Relaxed surfaces of Si25C23 (P3m1)

Miller indices refer to the conventional cell with roughly a = 6.2 Å, c = 15.3 Å. A slab's termination, or an adsorbate's site, needn't be the most stable one. Unless it was free, the lattice is the bulk crystal's, which may come from another functional.

A (10-10) slab (46 C and 50 Si atoms), relaxed in r2SCAN with the first 48 atoms held:
96
Lattice="6.2147 0 0 0 15.3296 0 0 0 22.7035" pbc="T T F"
C 1.556 1.937 9.558
C 4.659 1.937 9.558
Si 1.55 5.189 9.562
Si 4.665 5.189 9.562
C 1.549 7.083 9.563
C 4.666 7.083 9.563
Si 1.549 10.212 9.562
Si 4.665 10.212 9.562
C 1.546 12.108 9.564
C 4.669 12.108 9.564
Si 1.563 15.324 9.554
Si 4.652 15.324 9.554
Si 3.107 2.675 10.292
C 3.107 4.57 10.424
Si 3.107 12.725 10.433
C 3.107 14.613 10.418
Si 0 2.583 10.457
C 0 4.519 10.457
Si 0 7.704 10.457
Si 3.107 7.692 10.461
C 0 9.593 10.457
C 3.107 9.594 10.459
Si 0 12.767 10.457
C 0 14.705 10.457
Si 0 5.189 12.246
C 0 7.083 12.245
Si 0 10.212 12.246
C 0 12.108 12.242
C 0 1.937 12.254
Si 3.107 1.872 12.251
Si 3.107 5.13 12.251
C 3.107 7.05 12.251
Si 3.107 10.223 12.251
C 3.107 12.132 12.251
Si 3.107 15.035 12.251
Si 0 15.324 12.261
Si 1.558 7.692 13.145
Si 4.657 7.692 13.145
C 1.556 9.594 13.147
C 4.659 9.594 13.147
Si 1.411 2.675 13.23
Si 4.803 2.675 13.23
C 1.526 4.57 13.164
C 4.689 4.57 13.164
Si 1.533 12.725 13.16
Si 4.682 12.725 13.16
C 1.521 14.613 13.167
C 4.694 14.613 13.167
Si 0 2.062 6.045
Si 0 0.071 7.048
C 0 6.952 7.022
C 3.107 6.967 7.012
C 0 12.062 7.012
C 3.107 12.072 7.026
Si 3.107 0.078 7.131
C 3.107 1.803 7.101
Si 0 5.221 7.128
Si 0 10.337 7.14
Si 3.107 10.343 7.142
Si 3.107 5.242 7.161
Si 1.568 2.519 7.694
Si 4.646 2.519 7.694
Si 1.553 7.624 7.71
Si 4.662 7.624 7.71
C 1.554 9.525 7.724
C 4.661 9.525 7.724
Si 1.547 12.714 7.732
Si 4.668 12.714 7.732
C 1.537 14.626 7.749
C 4.677 14.626 7.749
C 1.558 4.438 7.757
C 4.657 4.438 7.757
C 1.523 1.856 15.046
C 4.691 1.856 15.046
Si 1.547 5.09 15.014
Si 4.668 5.09 15.014
C 1.555 6.986 14.987
C 4.66 6.986 14.987
Si 1.554 10.16 15.001
Si 4.661 10.16 15.001
C 1.552 12.055 14.99
C 4.663 12.055 14.99
Si 1.546 15.264 15.002
Si 4.669 15.264 15.002
Si 3.107 2.677 15.536
Si 0 7.788 15.573
Si 3.107 7.79 15.574
Si 0 12.872 15.578
Si 3.107 12.878 15.565
Si 0 2.683 15.671
C 0 4.426 15.722
C 3.107 4.404 15.678
C 0 9.51 15.701
C 3.107 9.511 15.703
C 0 14.596 15.71
C 3.107 14.604 15.688

A (11-20) slab (92 C and 100 Si atoms), relaxed in r2SCAN:
192
Lattice="10.7642 0 0 0 15.3296 0 0 0 26.1644" pbc="T T F"
C 2.819 1.81 6.862
C 4.465 4.408 6.943
Si 4.377 2.655 6.998
C 2.742 6.965 6.965
C 4.459 9.507 6.973
C 2.738 12.047 6.976
C 4.472 14.575 6.958
Si 2.905 0.078 7.084
Si 2.897 5.234 7.111
Si 4.314 7.779 7.128
Si 2.884 10.318 7.134
Si 4.319 12.851 7.128
Si 10.314 2.033 7.634
Si 1.742 2.539 8.183
C 5.452 1.872 8.281
C 1.759 4.454 8.35
Si 5.438 5.113 8.355
C 5.44 7.01 8.384
Si 1.753 7.65 8.373
C 1.759 9.549 8.394
Si 5.445 10.186 8.382
C 5.439 12.081 8.394
Si 1.758 12.742 8.381
C 1.763 14.657 8.38
Si 5.441 15.284 8.362
Si 0.066 0.061 8.567
C 7.109 4.425 8.6
C 0.065 6.985 8.565
C 7.137 9.535 8.567
C 0.064 12.087 8.562
C 7.128 14.628 8.59
Si 7.05 2.689 8.724
Si 0.12 5.25 8.658
Si 7.067 7.807 8.694
Si 0.133 10.355 8.697
Si 7.064 12.895 8.709
Si 4.302 2.683 9.706
C 2.572 1.937 9.849
Si 9.845 2.558 9.865
C 4.449 4.561 9.927
C 4.461 14.642 9.944
Si 2.696 0.01 9.963
C 8.109 1.897 10.017
C 9.86 4.48 9.986
Si 8.081 5.138 9.968
Si 2.685 5.174 9.97
C 8.104 7.032 9.999
C 2.693 7.074 9.977
Si 4.478 7.693 9.997
Si 9.883 7.67 9.967
C 4.488 9.602 9.987
C 9.863 9.568 10.001
Si 2.709 10.236 10
Si 8.083 10.206 9.972
C 2.694 12.139 9.985
C 8.111 12.103 10.002
Si 4.467 12.753 9.976
Si 9.888 12.759 9.973
C 9.874 14.668 9.986
Si 8.082 15.311 9.992
C 10.75 1.936 11.435
Si 0.002 0.007 11.541
Si 5.33 1.918 11.459
Si 1.78 2.584 11.475
C 1.786 4.511 11.507
Si 5.391 5.112 11.515
Si 0 5.169 11.537
C 5.4 7.041 11.518
Si 1.789 7.696 11.515
C 1.787 9.597 11.519
Si 5.4 10.225 11.524
C 5.405 12.142 11.521
Si 1.798 12.776 11.523
C 1.793 14.71 11.512
Si 5.397 15.069 11.523
Si 7.341 2.676 11.557
C 7.227 4.566 11.566
C 10.762 7.068 11.554
Si 7.187 7.691 11.561
C 7.195 9.597 11.56
Si 0.006 10.233 11.559
C 0.006 12.135 11.553
Si 7.216 12.744 11.566
C 7.23 14.629 11.571
Si 9.784 2.666 12.9
Si 2.7 0.002 13.066
Si 8.082 0.002 13.098
C 2.675 1.936 13.05
C 8.057 1.936 13.114
C 4.47 4.557 13.104
C 9.852 4.557 13.06
Si 2.694 5.184 13.054
Si 8.076 5.184 13.11
C 2.698 7.079 13.056
C 8.08 7.079 13.109
Si 4.494 7.687 13.064
Si 9.876 7.687 13.101
C 4.493 9.596 13.068
C 9.875 9.596 13.096
Si 2.699 10.217 13.06
Si 8.081 10.217 13.104
C 2.704 12.116 13.057
C 8.086 12.116 13.107
Si 4.485 12.744 13.087
Si 9.867 12.744 13.078
C 4.474 14.637 13.108
C 9.856 14.637 13.056
Si 4.402 2.666 13.264
Si 5.384 0.007 14.624
Si 1.959 2.676 14.608
C 1.845 4.566 14.598
Si 0.009 5.112 14.649
Si 5.382 5.169 14.628
C 0.018 7.041 14.646
C 5.38 7.068 14.611
Si 1.805 7.691 14.603
Si 7.171 7.696 14.649
C 1.813 9.597 14.604
C 7.169 9.597 14.646
Si 0.018 10.225 14.64
Si 5.388 10.233 14.605
C 0.023 12.142 14.643
C 5.389 12.135 14.611
Si 1.834 12.744 14.598
Si 7.18 12.776 14.641
C 1.848 14.629 14.594
Si 0.015 15.069 14.642
C 5.368 1.936 14.729
Si 10.712 1.918 14.706
Si 7.162 2.584 14.689
C 7.168 4.511 14.658
C 7.175 14.71 14.652
C 2.727 1.897 16.148
Si 8.078 0.01 16.201
C 4.478 4.48 16.179
C 9.831 4.561 16.238
Si 2.699 5.138 16.197
Si 8.067 5.174 16.195
C 2.722 7.032 16.165
C 8.075 7.074 16.187
Si 4.501 7.67 16.197
Si 9.86 7.693 16.168
C 4.48 9.568 16.163
C 9.87 9.602 16.178
Si 2.701 10.206 16.193
Si 8.091 10.236 16.164
C 2.729 12.103 16.162
C 8.076 12.139 16.179
Si 4.506 12.759 16.191
Si 9.85 12.753 16.189
C 9.843 14.642 16.22
C 4.492 14.668 16.179
Si 2.7 15.311 16.173
C 7.954 1.937 16.316
Si 4.463 2.558 16.299
Si 9.684 2.683 16.458
Si 1.668 2.689 17.441
Si 5.502 5.25 17.507
Si 1.685 7.807 17.471
Si 5.515 10.355 17.467
Si 1.682 12.895 17.456
Si 5.448 0.061 17.597
C 1.726 4.425 17.564
C 5.447 6.985 17.6
C 1.755 9.535 17.598
C 5.446 12.087 17.602
C 1.746 14.628 17.574
C 7.141 4.454 17.815
Si 0.056 5.113 17.809
C 0.058 7.01 17.781
Si 7.135 7.65 17.791
C 7.142 9.549 17.77
Si 0.063 10.186 17.783
C 0.057 12.081 17.771
Si 7.14 12.742 17.783
C 7.146 14.657 17.785
Si 0.059 15.284 17.802
C 0.07 1.872 17.883
Si 7.124 2.539 17.981
Si 4.932 2.033 18.53
Si 9.696 7.779 19.037
Si 8.266 10.318 19.03
Si 9.701 12.851 19.036
Si 8.287 0.078 19.08
Si 8.279 5.234 19.053
Si 9.759 2.655 19.167
C 9.847 4.408 19.221
C 8.124 6.965 19.2
C 9.841 9.507 19.191
C 8.12 12.047 19.189
C 9.854 14.575 19.207
C 8.201 1.81 19.303

A (0001) slab (23 C and 25 Si atoms), relaxed in r2SCAN with the first 16 atoms held:
48
Lattice="6.2147 0 0 -3.1074 5.3821 0 0 0 27.1728" pbc="T T F"
C 0 0 12.039
C 3.107 0.006 12.071
C 1.559 2.688 12.071
C 4.656 2.688 12.071
Si 0 1.789 12.68
Si 3.107 1.794 12.693
Si -1.558 4.487 12.68
Si 1.558 4.487 12.68
C 0 1.792 14.583
C 3.107 1.794 14.582
C -1.556 4.486 14.583
C 1.556 4.486 14.583
Si 0 0 15.212
Si 3.107 0.005 15.2
Si 1.558 2.689 15.2
Si 4.657 2.689 15.2
Si 0 0 5.987
C 3.107 0.03 7.181
C 1.579 2.676 7.181
C 4.635 2.676 7.181
Si 0 1.904 7.622
Si -1.458 4.43 7.622
Si 1.458 4.43 7.622
Si 3.107 1.794 7.654
C 0 1.783 9.551
C 3.107 1.794 9.598
C -1.563 4.491 9.551
C 1.563 4.491 9.551
Si 0 0 10.142
Si 3.107 0.013 10.15
Si 1.565 2.685 10.15
Si 4.65 2.685 10.15
C 0 0 17.104
C 3.107 0.01 17.122
C 1.562 2.686 17.122
C 4.652 2.686 17.122
Si 0 1.807 17.7
Si -1.542 4.479 17.7
Si 1.542 4.479 17.7
Si 3.107 1.794 17.809
C 0 1.796 19.622
C -1.552 4.484 19.622
C 1.552 4.484 19.622
Si 0 0 19.808
C 3.107 1.794 19.781
Si -1.513 2.714 20.36
Si 1.513 2.714 20.36
Si 0 5.335 20.36
